Relaxed structures from a DFT study of interstitial S inside the layer in free-standing monolayer 1T-PtS2

They can include metastable forms and reference structures, such as a clean host or a free molecule. Learned potentials proposed many of the starting structures, and made any amorphous part.

A slab (Pt25S51, charge -2), relaxed in rev-vdW-DF2:
76
Lattice="17.756 0 0 -8.878 15.3771 0 0 0 18" pbc="T T F"
S 8.874 7.137 7.11
S 5.334 7.157 7.12
S 12.416 7.157 7.114
S 7.101 10.249 7.113
S -3.555 10.268 7.145
S 3.552 10.268 7.148
S 10.647 10.251 7.109
S 7.064 4.053 7.219
S 10.686 4.054 7.218
S -1.795 7.203 7.153
S 1.785 7.199 7.153
S -0.005 10.303 7.171
S -1.782 13.351 7.249
S 5.253 1.012 7.345
S 8.877 1.017 7.279
S 12.491 1.011 7.347
S 3.534 4.038 7.292
S 14.213 4.042 7.284
S -0.006 4.145 7.301
S -5.354 13.377 7.284
S 1.775 13.353 7.25
S 5.346 13.372 7.289
S 8.877 13.378 7.276
S 1.656 1.036 7.633
S 16.099 1.036 7.623
Pt 7.107 6.135 8.397
Pt 10.645 6.136 8.396
Pt -3.569 6.185 8.408
Pt 3.561 6.186 8.413
Pt 5.327 9.219 8.369
Pt 8.877 9.196 8.351
Pt 12.424 9.218 8.365
Pt -1.787 9.254 8.402
Pt 1.783 9.251 8.402
Pt 10.649 -0.001 8.531
Pt 5.323 3.065 8.544
Pt 8.877 3.068 8.491
Pt 12.429 3.067 8.541
Pt 0 6.214 8.464
Pt -3.555 12.298 8.467
Pt -0.004 12.317 8.471
Pt 3.553 12.297 8.469
Pt 7.095 12.252 8.463
Pt 10.656 12.253 8.46
Pt -1.774 15.375 8.53
Pt -1.749 3.17 8.685
Pt 1.744 3.175 8.69
Pt -5.348 15.359 8.661
Pt 5.351 15.361 8.658
Pt 8.875 15.169 8.877
S -3.57 8.243 9.638
S 3.567 8.246 9.644
S 7.108 8.192 9.607
S 10.647 8.193 9.605
S 8.876 5.14 9.676
S 5.336 5.17 9.687
S 12.42 5.171 9.685
S -1.817 5.305 9.744
S -0.001 8.269 9.66
S -5.318 11.216 9.672
S 5.312 11.214 9.681
S 8.878 11.187 9.657
S -1.779 11.261 9.7
S 1.779 11.262 9.695
S 7.099 2.045 9.78
S 10.657 2.044 9.783
S 1.814 5.31 9.751
S -3.523 14.31 9.785
S 0.003 14.319 9.776
S 3.524 14.31 9.783
S 3.597 2.064 9.89
S 14.165 2.07 9.883
S -6.99 14.123 9.922
S 6.99 14.122 9.922
S -0.002 2.876 10.242
S -0.005 0.968 10.891
